Relaxed surfaces of CoNiO2 (R-3m)

Miller indices refer to the conventional cell with roughly a = 3.0 Å, c = 14.6 Å. A slab's termination, or an adsorbate's site, needn't be the most stable one. Unless it was free, the lattice is the bulk crystal's, which may come from another functional.

A (10-14) slab with O2H added as an adsorbate (Co8HNi8O18, net moment 7 μB), relaxed in r2SCAN+U with the first 8 atoms held:
35
Lattice="-5.9812 0 0 -2.9906 -5.9585 0 0 0 20.3743" pbc="T T F"
Co -7.481 -4.524 5.782
Co -4.492 -4.527 5.782
O -5.985 -3.012 5.773
O -2.994 -3.011 5.776
Ni -4.489 -1.536 5.817
Ni -1.499 -1.537 5.817
O -2.992 -0.052 5.78
O -5.983 -0.05 5.779
O -7.489 -4.512 7.902
O -4.481 -4.51 7.898
Co -5.986 -3.011 7.874
Co -2.994 -3.005 7.876
O -4.497 -1.484 7.866
O -1.491 -1.485 7.868
Ni -5.986 -0.014 7.876
Ni -2.993 -0.015 7.875
O -5.981 -5.949 9.96
Ni -7.475 -4.482 10.004
Ni -4.496 -4.486 10
O -5.988 -3 9.977
O -2.995 -3.013 9.983
Co -4.483 -1.495 9.981
Co -1.507 -1.495 9.995
O -2.994 -5.948 10.092
Ni -5.983 -2.958 12.033
Ni -3.003 -2.991 12.043
O -4.494 -1.489 12.045
O -4.499 -4.454 12.05
O -7.463 -4.427 12.082
O -1.522 -1.51 12.065
Co -3.006 -0.002 12.112
Co -5.978 -0.024 12.152
O -8.926 -5.954 14.005
H -7.475 -4.838 14.297
O -7.648 -5.776 14.506

A (10-14) slab with O2H added as an adsorbate (Co8HNi8O18, net moment 5 μB), relaxed in r2SCAN+U with the first 8 atoms held:
35
Lattice="-5.9812 0 0 -2.9906 -5.9585 0 0 0 20.3743" pbc="T T F"
Co -7.481 -4.524 5.782
Co -4.492 -4.527 5.782
O -5.985 -3.012 5.773
O -2.994 -3.011 5.776
Ni -4.489 -1.536 5.817
Ni -1.499 -1.537 5.817
O -2.992 -0.052 5.78
O -5.983 -0.05 5.779
O -7.484 -4.509 7.901
O -4.486 -4.506 7.894
Co -5.983 -3.007 7.878
Co -2.995 -3.004 7.873
O -4.494 -1.487 7.87
O -1.493 -1.487 7.869
Ni -5.988 -0.014 7.88
Ni -2.992 -0.015 7.874
O -5.995 -5.935 9.966
O -2.979 -5.935 10.042
Ni -7.481 -4.489 9.977
Ni -4.49 -4.479 9.998
O -6.003 -3.017 9.998
O -2.975 -3.028 9.982
Co -4.485 -1.488 9.988
Co -1.5 -1.493 9.99
O -4.488 -4.417 12.038
Ni -3.029 -2.94 12.035
O -1.542 -1.551 12.043
O -4.451 -1.473 12.035
Ni -5.93 -2.893 12.067
Co -2.908 -0.012 12.108
Co -0.05 -0.01 12.132
O -7.366 -4.377 12.271
H -7.618 -4.51 13.275
O -5.971 -0.023 14.01
O -8.29 -4.976 14.511

A (10-14) slab with O2H added as an adsorbate (Co8HNi8O18, net moment 7 μB), relaxed in r2SCAN+U with the first 8 atoms held:
35
Lattice="-5.9812 0 0 -2.9906 -5.9585 0 0 0 20.3743" pbc="T T F"
Co -7.481 -4.524 5.782
Co -4.492 -4.527 5.782
O -5.985 -3.012 5.773
O -2.994 -3.011 5.776
Ni -4.489 -1.536 5.817
Ni -1.499 -1.537 5.817
O -2.992 -0.052 5.78
O -5.983 -0.05 5.779
O -7.482 -4.497 7.912
O -4.491 -4.497 7.904
Co -5.987 -3 7.88
Co -2.995 -2.999 7.878
O -4.492 -1.485 7.872
O -1.499 -1.483 7.871
Ni -2.997 -0.008 7.877
Ni -0.005 -0.007 7.885
O -5.998 -5.935 9.979
O -2.996 -5.931 10.001
Ni -7.49 -4.47 10.015
Ni -4.49 -4.471 10.003
O -5.997 -2.998 10.007
O -2.989 -3 10
Co -4.498 -1.475 9.996
Co -1.501 -1.477 9.997
Ni -3.023 -2.921 12.044
Co -5.964 -5.926 12.089
O -4.501 -4.418 12.073
Ni -5.967 -2.923 12.061
O -4.474 -1.474 12.076
O -1.523 -1.497 12.083
Co -3.039 -5.958 12.2
O -7.449 -4.391 12.206
H -7.728 -4.458 13.632
O -8.844 -5.789 14.28
O -8.115 -4.73 14.588

A (10-14) slab with O added as an adsorbate (Co8Ni8O17, net moment 6 μB), relaxed in r2SCAN+U with the first 8 atoms held:
33
Lattice="-5.9812 0 0 -2.9906 -5.9585 0 0 0 20.3743" pbc="T T F"
Co -7.481 -4.524 5.782
Co -4.492 -4.527 5.782
O -5.985 -3.012 5.773
O -2.994 -3.011 5.776
Ni -4.489 -1.536 5.817
Ni -1.499 -1.537 5.817
O -2.992 -0.052 5.78
O -5.983 -0.05 5.779
O -7.478 -4.502 7.903
O -4.491 -4.502 7.903
Co -5.984 -3.011 7.871
Co -2.994 -3.014 7.889
O -4.482 -1.493 7.867
O -1.505 -1.493 7.867
Ni -5.984 -0.009 7.866
Ni -2.994 -0.01 7.884
O -2.994 -5.946 9.936
Ni -7.475 -4.483 10.018
Ni -4.494 -4.483 10.018
O -5.984 -3.005 9.985
O -2.994 -3.004 10.043
Co -4.494 -1.488 9.961
Co -1.493 -1.488 9.961
O -2.994 -0.002 10.008
O -4.61 -1.444 11.964
O -1.378 -1.444 11.964
Co -2.994 -5.881 12.065
O -7.478 -4.442 12.102
O -4.491 -4.442 12.102
Ni -5.984 -2.994 12.053
Ni -2.994 -2.949 12.164
Co -2.994 -0.036 12.239
O -2.994 -1.625 13.556
